Relaxed structures from a DFT study of Zn at the Σ5 (001) twist grain boundary in fcc Rh

They can include metastable forms and reference structures, such as a clean host or a free molecule. Learned potentials proposed many of the starting structures, and made any amorphous part.

A periodic cell (Rh149Zn), relaxed in r2SCAN with the first 20 atoms held:
150
Lattice="6.0093 6.0093 0 -6.0093 6.0093 0 -1.7949 2.9904 29.013" pbc="T T T"
Rh 1.199 3.612 0.053
Rh 1.199 9.621 0.053
Rh -1.803 6.61 1.849
Rh 4.206 6.611 1.849
Rh 0.623 1.818 2.097
Rh -0.586 4.186 2.097
Rh -4.228 5.393 2.096
Rh 1.781 5.392 2.096
Rh 0.623 7.827 2.097
Rh -3.02 9.035 2.098
Rh 2.989 9.035 2.098
Rh -0.586 10.195 2.097
Rh -1.814 4.178 28.816
Rh -4.18 5.386 28.814
Rh -3.021 7.82 28.818
Rh 2.988 7.82 28.818
Rh -5.389 9.029 28.817
Rh 0.62 9.029 28.817
Rh -1.814 10.187 28.816
Rh -4.18 11.394 28.814
Rh -1.204 2.388 3.915
Rh -2.401 4.817 3.918
Rh 3.611 4.82 3.917
Rh -0.014 6.011 3.917
Rh -3.594 7.204 3.913
Rh 2.415 7.204 3.913
Rh -1.206 8.399 3.914
Rh -0.011 12.019 3.917
Rh 1.203 3.607 3.956
Rh 1.203 9.612 3.955
Rh 0.601 1.791 5.828
Rh -0.607 4.205 5.829
Rh -4.203 5.411 5.832
Rh 1.807 5.413 5.835
Rh -1.802 6.606 5.829
Rh 4.21 6.606 5.829
Rh 0.598 7.801 5.83
Rh -2.997 9.01 5.826
Rh 3.012 9.007 5.83
Rh -0.607 10.214 5.829
Rh -1.193 2.398 7.728
Rh 1.199 3.601 7.734
Rh -2.41 4.796 7.73
Rh 0.001 6.005 7.731
Rh -3.598 7.212 7.727
Rh 2.411 7.214 7.729
Rh -1.202 8.409 7.731
Rh 1.195 9.604 7.737
Rh -2.407 10.815 7.731
Rh 0.008 12.012 7.734
Rh -0.597 4.207 9.638
Rh -4.212 5.409 9.628
Rh 1.801 5.401 9.632
Rh -1.801 6.59 9.627
Rh 4.201 6.594 9.625
Rh -5.399 7.809 9.635
Rh 0.613 7.809 9.631
Rh -3.001 9.005 9.623
Rh 3.003 9.013 9.636
Rh -0.599 10.221 9.628
Rh -1.201 2.397 11.5
Rh 1.207 3.612 11.547
Rh -2.415 4.8 11.539
Rh 0.012 5.992 11.541
Rh 2.402 7.185 11.543
Rh -1.21 8.404 11.499
Rh 1.212 9.617 11.544
Rh -2.417 10.817 11.54
Rh 0.021 12.013 11.542
Rh -3.6 7.187 11.551
Rh 0.576 7.819 13.35
Zn -0.651 4.165 13.373
Rh -1.767 6.629 13.378
Rh 4.237 6.621 13.362
Rh -5.423 7.814 13.359
Rh -2.991 8.992 13.355
Rh 2.998 8.964 13.368
Rh -0.62 10.191 13.355
Rh -4.189 5.391 13.598
Rh 1.811 5.393 13.594
Rh -1.192 2.422 15.395
Rh -1.196 8.414 15.417
Rh 0.018 4.846 15.643
Rh 1.238 7.2 15.641
Rh -3.634 9.627 15.646
Rh 0.018 10.842 15.648
Rh -2.421 5.989 15.66
Rh -4.792 7.195 15.657
Rh 2.39 9.638 15.654
Rh -2.418 11.994 15.655
Rh -1.796 4.193 17.464
Rh -4.204 5.411 17.509
Rh 1.809 5.413 17.506
Rh -0.601 6.628 17.466
Rh -2.993 7.819 17.473
Rh 3.021 7.818 17.468
Rh -5.426 9.016 17.462
Rh 0.592 9.012 17.469
Rh -1.8 10.2 17.466
Rh -0.603 12.632 17.471
Rh -1.199 2.405 19.384
Rh -0.005 4.805 19.381
Rh -2.392 6.012 19.384
Rh -4.808 7.219 19.384
Rh 1.203 7.219 19.384
Rh -1.197 8.411 19.382
Rh -3.601 9.608 19.384
Rh 2.406 9.608 19.384
Rh -0.01 10.815 19.382
Rh -2.396 12.021 19.382
Rh -1.805 4.206 21.281
Rh -4.204 5.409 21.283
Rh 1.804 5.407 21.285
Rh -0.592 6.609 21.286
Rh -3.001 7.805 21.281
Rh 3.008 7.804 21.282
Rh -5.407 9.017 21.281
Rh 0.602 9.018 21.28
Rh -1.807 10.214 21.282
Rh -0.594 12.617 21.285
Rh 0.008 4.804 23.185
Rh -2.4 6.001 23.185
Rh -4.805 7.214 23.186
Rh 1.204 7.215 23.186
Rh -7.215 8.41 23.18
Rh -1.204 8.41 23.18
Rh -3.603 9.611 23.182
Rh 2.406 9.612 23.181
Rh 0.008 10.814 23.185
Rh -2.401 12.01 23.186
Rh -1.791 4.204 25.084
Rh -4.205 5.412 25.084
Rh -0.599 6.606 25.081
Rh -3 7.801 25.082
Rh 3.01 7.801 25.082
Rh -5.414 9.007 25.084
Rh 0.596 9.007 25.083
Rh -1.791 10.213 25.084
Rh -4.206 11.421 25.084
Rh -0.599 12.615 25.081
Rh 0 4.815 26.998
Rh -2.388 6.008 26.996
Rh -4.817 7.201 26.998
Rh 1.192 7.202 26.998
Rh -7.204 8.394 26.999
Rh -1.195 8.394 26.999
Rh -3.602 9.609 26.959
Rh 2.408 9.609 26.959
Rh 0.001 10.825 26.998
Rh -2.388 12.017 26.997

A periodic cell (Rh149Zn), relaxed in r2SCAN with the first 20 atoms held:
150
Lattice="6.0093 6.0093 0 -6.0093 6.0093 0 -1.7949 2.9904 29.013" pbc="T T T"
Rh 1.199 3.612 0.053
Rh 1.199 9.621 0.053
Rh -1.803 6.61 1.849
Rh 4.206 6.611 1.849
Rh 0.623 1.818 2.097
Rh -0.586 4.186 2.097
Rh -4.228 5.393 2.096
Rh 1.781 5.392 2.096
Rh 0.623 7.827 2.097
Rh -3.02 9.035 2.098
Rh 2.989 9.035 2.098
Rh -0.586 10.195 2.097
Rh -1.814 4.178 28.816
Rh -4.18 5.386 28.814
Rh -3.021 7.82 28.818
Rh 2.988 7.82 28.818
Rh -5.389 9.029 28.817
Rh 0.62 9.029 28.817
Rh -1.814 10.187 28.816
Rh -4.18 11.394 28.814
Rh -1.207 2.391 3.913
Rh -2.401 4.822 3.917
Rh 3.608 4.822 3.916
Rh -0.014 6.012 3.916
Rh -3.595 7.207 3.916
Rh 2.414 7.206 3.917
Rh -1.206 8.401 3.914
Rh -0.013 12.022 3.917
Rh 1.202 3.607 3.955
Rh 1.202 9.615 3.954
Rh 0.598 1.796 5.828
Rh -0.609 4.209 5.828
Rh -4.205 5.417 5.832
Rh 1.804 5.417 5.831
Rh -1.803 6.61 5.829
Rh 4.205 6.61 5.829
Rh 0.598 7.806 5.828
Rh -2.999 9.011 5.828
Rh 3.011 9.013 5.827
Rh -0.611 10.219 5.828
Rh -1.198 2.405 7.725
Rh 1.194 3.606 7.731
Rh -2.411 4.804 7.728
Rh -0.002 6.01 7.729
Rh -3.603 7.217 7.73
Rh 2.407 7.22 7.729
Rh -1.198 8.414 7.726
Rh 1.195 9.617 7.733
Rh -2.413 10.814 7.729
Rh -0.004 12.019 7.728
Rh -0.598 4.213 9.633
Rh -4.21 5.411 9.629
Rh 1.8 5.411 9.628
Rh -1.807 6.603 9.624
Rh 4.197 6.607 9.628
Rh -5.406 7.807 9.634
Rh 0.607 7.813 9.629
Rh -3.016 9.017 9.629
Rh 2.996 9.023 9.634
Rh -0.604 10.227 9.629
Rh -1.206 2.405 11.508
Rh 1.202 3.618 11.541
Rh -2.415 4.813 11.54
Rh 0.01 6.011 11.544
Rh -3.61 7.198 11.544
Rh 2.398 7.202 11.539
Rh -1.206 8.414 11.501
Rh 1.2 9.63 11.547
Rh -2.417 10.821 11.544
Rh 0.007 12.02 11.541
Rh -0.617 4.192 13.361
Rh -1.787 6.632 13.365
Rh 4.215 6.63 13.362
Rh -5.428 7.83 13.364
Rh 0.579 7.834 13.363
Rh -2.988 8.996 13.361
Rh 3.019 9.001 13.362
Rh -0.625 10.198 13.365
Rh -4.209 5.409 13.6
Rh 1.8 5.409 13.598
Rh -1.201 2.397 15.415
Zn -1.201 8.409 15.398
Rh -2.417 5.959 15.643
Rh 1.247 7.19 15.641
Rh -3.649 9.622 15.642
Rh 0.018 10.853 15.645
Rh 0.006 4.831 15.659
Rh -4.776 7.198 15.658
Rh 2.376 9.613 15.66
Rh -2.405 11.98 15.657
Rh -1.802 4.188 17.477
Rh -4.204 5.401 17.51
Rh 1.805 5.401 17.507
Rh -0.597 6.624 17.463
Rh -2.983 7.806 17.464
Rh 3.018 7.803 17.476
Rh -5.417 9.008 17.477
Rh 0.584 9.005 17.465
Rh -1.802 10.186 17.464
Rh -0.598 12.623 17.477
Rh -1.199 2.396 19.393
Rh -0.002 4.796 19.386
Rh -2.39 6.007 19.384
Rh -4.811 7.207 19.388
Rh 1.2 7.213 19.385
Rh -1.198 8.405 19.384
Rh -3.599 9.597 19.384
Rh 2.412 9.604 19.386
Rh -0.01 10.806 19.384
Rh -2.398 12.017 19.386
Rh -1.809 4.198 21.282
Rh -4.204 5.402 21.286
Rh 1.806 5.402 21.287
Rh -0.593 6.602 21.286
Rh -3.003 7.799 21.281
Rh 3.009 7.796 21.282
Rh -5.408 9.015 21.282
Rh 0.604 9.011 21.281
Rh -1.805 10.21 21.281
Rh -0.589 12.614 21.287
Rh 0.007 4.801 23.186
Rh -2.401 5.996 23.186
Rh -4.805 7.212 23.187
Rh 1.204 7.209 23.185
Rh -7.215 8.405 23.182
Rh -1.205 8.405 23.18
Rh -3.603 9.608 23.182
Rh 2.406 9.605 23.184
Rh 0.009 10.81 23.186
Rh -2.398 12.005 23.187
Rh -1.791 4.2 25.085
Rh -4.205 5.409 25.086
Rh -0.6 6.603 25.082
Rh -3 7.8 25.082
Rh 3.01 7.797 25.083
Rh -5.414 9.005 25.085
Rh 0.597 9.002 25.084
Rh -1.79 10.21 25.084
Rh -4.206 11.418 25.086
Rh -0.598 12.613 25.083
Rh 0 4.814 26.998
Rh -2.388 6.007 26.997
Rh -4.817 7.2 26.997
Rh 1.192 7.2 26.998
Rh -7.204 8.392 27
Rh -1.195 8.393 26.999
Rh -3.601 9.607 26.96
Rh 2.407 9.607 26.96
Rh 0.001 10.823 26.999
Rh -2.387 12.015 26.997

A periodic cell (Rh149Zn), relaxed in r2SCAN with the first 20 atoms held:
150
Lattice="6.0093 6.0093 0 -6.0093 6.0093 0 -1.7949 2.9904 29.013" pbc="T T T"
Rh 1.199 3.612 0.053
Rh 1.199 9.621 0.053
Rh -1.803 6.61 1.849
Rh 4.206 6.611 1.849
Rh 0.623 1.818 2.097
Rh -0.586 4.186 2.097
Rh -4.228 5.393 2.096
Rh 1.781 5.392 2.096
Rh 0.623 7.827 2.097
Rh -3.02 9.035 2.098
Rh 2.989 9.035 2.098
Rh -0.586 10.195 2.097
Rh -1.814 4.178 28.816
Rh -4.18 5.386 28.814
Rh -3.021 7.82 28.818
Rh 2.988 7.82 28.818
Rh -5.389 9.029 28.817
Rh 0.62 9.029 28.817
Rh -1.814 10.187 28.816
Rh -4.18 11.394 28.814
Rh -1.206 2.392 3.914
Rh -2.399 4.822 3.916
Rh 3.608 4.822 3.917
Rh -0.013 6.012 3.917
Rh -3.596 7.207 3.918
Rh 2.413 7.209 3.916
Rh -1.207 8.4 3.913
Rh -0.015 12.021 3.917
Rh 1.203 3.605 3.955
Rh 1.203 9.615 3.956
Rh 0.595 1.79 5.832
Rh -0.603 4.207 5.832
Rh -4.205 5.416 5.829
Rh 1.805 5.417 5.83
Rh -1.801 6.61 5.832
Rh 4.2 6.613 5.833
Rh 0.599 7.807 5.831
Rh -2.998 9.011 5.83
Rh 3.014 9.019 5.831
Rh -0.611 10.219 5.83
Rh -1.197 2.405 7.726
Rh 1.191 3.611 7.729
Rh -2.415 4.799 7.726
Rh -0.002 6.012 7.732
Rh -3.599 7.218 7.732
Rh 2.412 7.215 7.727
Rh -1.197 8.414 7.736
Rh 1.193 9.616 7.735
Rh -2.411 10.811 7.731
Rh 0.003 12.023 7.727
Rh -0.595 4.216 9.629
Rh -4.209 5.411 9.633
Rh 1.8 5.411 9.633
Rh -1.808 6.598 9.624
Rh 4.196 6.604 9.624
Rh -5.403 7.806 9.63
Rh 0.612 7.812 9.629
Rh -3.02 9.018 9.63
Rh 2.996 9.024 9.63
Rh -0.601 10.23 9.63
Zn -1.204 8.414 11.438
Rh -1.205 2.405 11.502
Rh 1.213 3.607 11.546
Rh -2.402 4.822 11.544
Rh 0.012 6.008 11.547
Rh -3.612 7.197 11.547
Rh 2.389 7.212 11.543
Rh 1.205 9.632 11.55
Rh -2.417 10.824 11.546
Rh -0.003 12.01 11.544
Rh -2.964 8.993 13.348
Rh -0.618 4.191 13.365
Rh 4.218 6.631 13.365
Rh -1.783 6.652 13.351
Rh -5.429 7.831 13.366
Rh 0.558 7.838 13.352
Rh 3.023 9 13.363
Rh -0.625 10.179 13.352
Rh -4.207 5.41 13.601
Rh 1.802 5.409 13.601
Rh -1.2 2.397 15.414
Rh -1.2 8.405 15.41
Rh -2.418 5.975 15.642
Rh 1.233 7.186 15.638
Rh -3.632 9.625 15.64
Rh 0.02 10.835 15.645
Rh 0.018 4.82 15.657
Rh -4.784 7.187 15.651
Rh 2.384 9.624 15.654
Rh -2.415 11.991 15.655
Rh -1.798 4.186 17.471
Rh -4.204 5.401 17.503
Rh 1.806 5.401 17.503
Rh -0.6 6.617 17.466
Rh -2.988 7.808 17.467
Rh 3.019 7.808 17.472
Rh -5.417 9.003 17.472
Rh 0.59 9.003 17.468
Rh -1.799 10.193 17.466
Rh -0.601 12.625 17.471
Rh -1.198 2.396 19.388
Rh -0.005 4.799 19.382
Rh -2.392 6.005 19.382
Rh -4.806 7.21 19.384
Rh 1.203 7.212 19.384
Rh -1.198 8.405 19.382
Rh -3.6 9.599 19.382
Rh 2.408 9.601 19.383
Rh -0.007 10.808 19.382
Rh -2.395 12.013 19.382
Rh -1.805 4.2 21.281
Rh -4.203 5.402 21.284
Rh 1.806 5.402 21.285
Rh -0.591 6.604 21.286
Rh -3.001 7.798 21.281
Rh 3.008 7.799 21.281
Rh -5.406 9.012 21.281
Rh 0.602 9.013 21.281
Rh -1.806 10.209 21.282
Rh -0.592 12.613 21.286
Rh 0.009 4.8 23.184
Rh -2.4 5.997 23.185
Rh -4.805 7.21 23.184
Rh 1.204 7.21 23.185
Rh -7.214 8.406 23.181
Rh -1.205 8.406 23.181
Rh -3.602 9.607 23.182
Rh 2.407 9.607 23.182
Rh 0.009 10.809 23.184
Rh -2.399 12.006 23.185
Rh -1.791 4.2 25.083
Rh -4.205 5.409 25.083
Rh -0.599 6.603 25.081
Rh -2.999 7.798 25.082
Rh 3.01 7.798 25.082
Rh -5.413 9.004 25.084
Rh 0.597 9.004 25.084
Rh -1.79 10.21 25.084
Rh -4.205 11.419 25.083
Rh -0.599 12.613 25.081
Rh 0.001 4.814 26.998
Rh -2.388 6.006 26.996
Rh -4.817 7.2 26.997
Rh 1.193 7.2 26.997
Rh -7.204 8.393 26.999
Rh -1.194 8.393 26.998
Rh -3.602 9.607 26.959
Rh 2.407 9.607 26.959
Rh 0.001 10.823 26.998
Rh -2.387 12.016 26.997

A periodic cell (Rh149Zn), relaxed in r2SCAN with the first 20 atoms held:
150
Lattice="6.0093 6.0093 0 -6.0093 6.0093 0 -1.7949 2.9904 29.013" pbc="T T T"
Rh 1.199 3.612 0.053
Rh 1.199 9.621 0.053
Rh -1.803 6.61 1.849
Rh 4.206 6.611 1.849
Rh 0.623 1.818 2.097
Rh -0.586 4.186 2.097
Rh -4.228 5.393 2.096
Rh 1.781 5.392 2.096
Rh 0.623 7.827 2.097
Rh -3.02 9.035 2.098
Rh 2.989 9.035 2.098
Rh -0.586 10.195 2.097
Rh -1.814 4.178 28.816
Rh -4.18 5.386 28.814
Rh -3.021 7.82 28.818
Rh 2.988 7.82 28.818
Rh -5.389 9.029 28.817
Rh 0.62 9.029 28.817
Rh -1.814 10.187 28.816
Rh -4.18 11.394 28.814
Rh -1.207 2.391 3.912
Rh -2.401 4.82 3.916
Rh 3.609 4.823 3.917
Rh -0.014 6.011 3.917
Rh -3.595 7.206 3.916
Rh 2.412 7.207 3.917
Rh -1.207 8.401 3.912
Rh -0.012 12.023 3.917
Rh 1.204 3.606 3.955
Rh 1.202 9.616 3.954
Rh 0.6 1.796 5.828
Rh -0.61 4.208 5.829
Rh -4.205 5.416 5.833
Rh 1.804 5.417 5.834
Rh -1.803 6.609 5.828
Rh 4.206 6.611 5.83
Rh 0.597 7.805 5.829
Rh -2.997 9.012 5.828
Rh 3.009 9.012 5.828
Rh -0.61 10.22 5.827
Rh -1.197 2.404 7.725
Rh 1.195 3.606 7.734
Rh -2.413 4.8 7.73
Rh -0.003 6.01 7.731
Rh -3.598 7.217 7.731
Rh 2.407 7.219 7.731
Rh -1.197 8.414 7.725
Rh 1.191 9.618 7.734
Rh -2.411 10.813 7.73
Rh -0.001 12.022 7.731
Rh -0.6 4.219 9.632
Rh -4.209 5.411 9.623
Rh 1.8 5.411 9.633
Rh -1.811 6.609 9.624
Rh 4.2 6.602 9.626
Rh -5.408 7.808 9.629
Rh 0.609 7.809 9.631
Rh -3.017 9.02 9.631
Rh 2.999 9.022 9.629
Rh -0.599 10.22 9.629
Rh -1.206 2.405 11.505
Rh -2.414 4.809 11.536
Rh 0.019 6.013 11.549
Rh -3.606 7.201 11.537
Rh 2.401 7.191 11.549
Rh -1.205 8.414 11.506
Rh 1.197 9.627 11.539
Rh -2.424 10.82 11.548
Rh 0.007 12.023 11.537
Rh 1.199 3.627 11.551
Rh -0.647 4.194 13.371
Rh -1.778 6.617 13.356
Rh 4.245 6.627 13.37
Rh -5.416 7.845 13.356
Rh 0.584 7.858 13.372
Rh -2.991 8.973 13.369
Rh 3.008 8.987 13.353
Rh -0.633 10.214 13.356
Rh -4.209 5.41 13.598
Zn 1.8 5.408 13.615
Rh -1.2 2.396 15.412
Rh -1.201 8.405 15.415
Rh -4.79 7.186 15.648
Rh 1.224 7.184 15.648
Rh -3.625 9.627 15.65
Rh 0.021 4.821 15.652
Rh -2.418 5.987 15.653
Rh 2.39 9.624 15.651
Rh 0.019 10.822 15.655
Rh -2.42 11.99 15.65
Rh -1.799 4.187 17.472
Rh -4.204 5.4 17.506
Rh 1.805 5.4 17.512
Rh -0.6 6.617 17.468
Rh -2.992 7.808 17.474
Rh 3.02 7.806 17.468
Rh -5.419 9.004 17.469
Rh 0.593 9.002 17.475
Rh -1.801 10.193 17.468
Rh -0.601 12.623 17.471
Rh -1.198 2.396 19.388
Rh -0.009 4.8 19.386
Rh -2.396 6.008 19.381
Rh -4.812 7.207 19.383
Rh 1.204 7.212 19.388
Rh -1.199 8.405 19.388
Rh -3.602 9.598 19.386
Rh 2.412 9.602 19.382
Rh -0.005 10.804 19.381
Rh -2.392 12.013 19.385
Rh -1.804 4.201 21.284
Rh -4.204 5.402 21.286
Rh 1.806 5.402 21.286
Rh -0.593 6.604 21.287
Rh -3.003 7.799 21.284
Rh 3.008 7.8 21.283
Rh -5.408 9.011 21.282
Rh 0.604 9.011 21.284
Rh -1.805 10.208 21.282
Rh -0.594 12.611 21.289
Rh 0.008 4.801 23.186
Rh -2.401 5.997 23.186
Rh -4.805 7.21 23.186
Rh 1.205 7.21 23.186
Rh -7.215 8.406 23.183
Rh -1.205 8.405 23.183
Rh -3.604 9.607 23.183
Rh 2.407 9.607 23.184
Rh 0.009 10.809 23.186
Rh -2.4 12.005 23.186
Rh -1.791 4.2 25.084
Rh -4.205 5.409 25.085
Rh -0.598 6.603 25.082
Rh -2.999 7.798 25.082
Rh 3.009 7.798 25.083
Rh -5.413 9.004 25.085
Rh 0.596 9.004 25.084
Rh -1.791 10.211 25.085
Rh -4.205 11.418 25.084
Rh -0.599 12.613 25.082
Rh 0.001 4.813 26.999
Rh -2.388 6.006 26.997
Rh -4.817 7.2 26.998
Rh 1.192 7.2 26.998
Rh -7.204 8.393 26.999
Rh -1.195 8.393 26.998
Rh -3.601 9.607 26.96
Rh 2.407 9.607 26.96
Rh 0.001 10.823 26.998
Rh -2.387 12.016 26.997

A periodic cell (Rh149Zn), relaxed in r2SCAN with the first 20 atoms held:
150
Lattice="6.0093 6.0093 0 -6.0093 6.0093 0 -1.7949 2.9904 29.013" pbc="T T T"
Rh 1.199 3.612 0.053
Rh 1.199 9.621 0.053
Rh -1.803 6.61 1.849
Rh 4.206 6.611 1.849
Rh 0.623 1.818 2.097
Rh -0.586 4.186 2.097
Rh -4.228 5.393 2.096
Rh 1.781 5.392 2.096
Rh 0.623 7.827 2.097
Rh -3.02 9.035 2.098
Rh 2.989 9.035 2.098
Rh -0.586 10.195 2.097
Rh -1.814 4.178 28.816
Rh -4.18 5.386 28.814
Rh -3.021 7.82 28.818
Rh 2.988 7.82 28.818
Rh -5.389 9.029 28.817
Rh 0.62 9.029 28.817
Rh -1.814 10.187 28.816
Rh -4.18 11.394 28.814
Rh -1.205 2.392 3.914
Rh -2.397 4.821 3.917
Rh 3.609 4.823 3.917
Rh -0.011 6.013 3.913
Rh -3.591 7.207 3.917
Rh 2.416 7.208 3.917
Rh -1.204 8.403 3.916
Rh -0.011 12.022 3.914
Rh 1.204 3.605 3.956
Rh 1.206 9.617 3.955
Rh 0.604 1.797 5.829
Rh -0.605 4.209 5.829
Rh -4.198 5.419 5.833
Rh 1.808 5.418 5.835
Rh -1.798 6.611 5.831
Rh 4.209 6.611 5.829
Rh 0.603 7.807 5.828
Rh -2.993 9.014 5.829
Rh 3.016 9.014 5.828
Rh -0.604 10.221 5.829
Rh -1.192 2.399 7.731
Rh 1.2 3.609 7.735
Rh -2.398 4.803 7.733
Rh 0.004 6.013 7.729
Rh -3.593 7.22 7.732
Rh 2.407 7.223 7.733
Rh -1.189 8.418 7.728
Rh 1.203 9.625 7.737
Rh -2.405 10.816 7.73
Rh 0.006 12.021 7.726
Rh -0.598 4.222 9.631
Rh -4.206 5.406 9.628
Rh 1.812 5.412 9.632
Rh -1.801 6.611 9.63
Rh 4.217 6.617 9.617
Rh -5.387 7.817 9.633
Rh 0.619 7.81 9.63
Rh -3.004 9.022 9.638
Rh 3.001 9.02 9.629
Rh -0.598 10.229 9.636
Rh -1.193 2.401 11.499
Rh 1.223 3.621 11.542
Rh -2.402 4.82 11.54
Rh 0.025 6.013 11.544
Rh -3.596 7.198 11.538
Rh 2.406 7.197 11.541
Rh -1.196 8.417 11.501
Rh 1.209 9.639 11.545
Rh -2.407 10.827 11.545
Rh 0.023 12.03 11.551
Rh -0.604 4.186 13.348
Rh -1.753 6.606 13.371
Rh 4.23 6.63 13.359
Rh 0.591 7.85 13.364
Rh -5.423 7.857 13.379
Zn -2.958 8.967 13.37
Rh 3.033 8.998 13.353
Rh -0.601 10.205 13.361
Rh -4.19 5.428 13.597
Rh 1.819 5.418 13.593
Rh -1.207 2.397 15.418
Rh -1.221 8.409 15.395
Rh 0.005 4.827 15.649
Rh -3.653 9.619 15.637
Rh 2.372 9.619 15.646
Rh -2.419 11.975 15.645
Rh -2.43 5.981 15.655
Rh -4.791 7.176 15.656
Rh 1.222 7.179 15.652
Rh 0.012 10.817 15.664
Rh -1.808 4.181 17.468
Rh -4.213 5.396 17.51
Rh 1.794 5.399 17.506
Rh -0.61 6.613 17.468
Rh -2.997 7.806 17.464
Rh 3.015 7.801 17.465
Rh -5.429 8.998 17.468
Rh 0.585 8.996 17.472
Rh -1.812 10.182 17.459
Rh -0.612 12.616 17.472
Rh -1.204 2.392 19.382
Rh -0.014 4.794 19.382
Rh -2.401 5.998 19.384
Rh -4.814 7.207 19.385
Rh 1.197 7.204 19.383
Rh -1.206 8.4 19.384
Rh -3.607 9.596 19.381
Rh 2.402 9.591 19.382
Rh -0.014 10.802 19.383
Rh -2.4 12.009 19.383
Rh -1.811 4.195 21.281
Rh -4.21 5.397 21.284
Rh 1.801 5.396 21.285
Rh -0.597 6.598 21.286
Rh -3.007 7.795 21.281
Rh 3.002 7.794 21.282
Rh -5.412 9.008 21.281
Rh 0.598 9.006 21.281
Rh -1.81 10.204 21.281
Rh -0.598 12.609 21.286
Rh 0.004 4.797 23.186
Rh -2.404 5.993 23.184
Rh -4.809 7.207 23.185
Rh 1.2 7.206 23.186
Rh -7.219 8.403 23.18
Rh -1.209 8.402 23.181
Rh -3.607 9.604 23.182
Rh 2.403 9.603 23.182
Rh 0.004 10.806 23.185
Rh -2.403 12.003 23.185
Rh -1.793 4.199 25.083
Rh -4.208 5.407 25.083
Rh -0.602 6.601 25.082
Rh -3.002 7.796 25.082
Rh 3.007 7.795 25.082
Rh -5.416 9.002 25.084
Rh 0.594 9.002 25.084
Rh -1.793 10.207 25.084
Rh -4.208 11.416 25.084
Rh -0.601 12.611 25.082
Rh -0.001 4.813 26.998
Rh -2.389 6.005 26.997
Rh -4.818 7.199 26.997
Rh 1.191 7.199 26.998
Rh -7.205 8.392 26.998
Rh -1.196 8.392 26.999
Rh -3.603 9.607 26.959
Rh 2.406 9.607 26.959
Rh -0.001 10.822 26.998
Rh -2.389 12.015 26.996
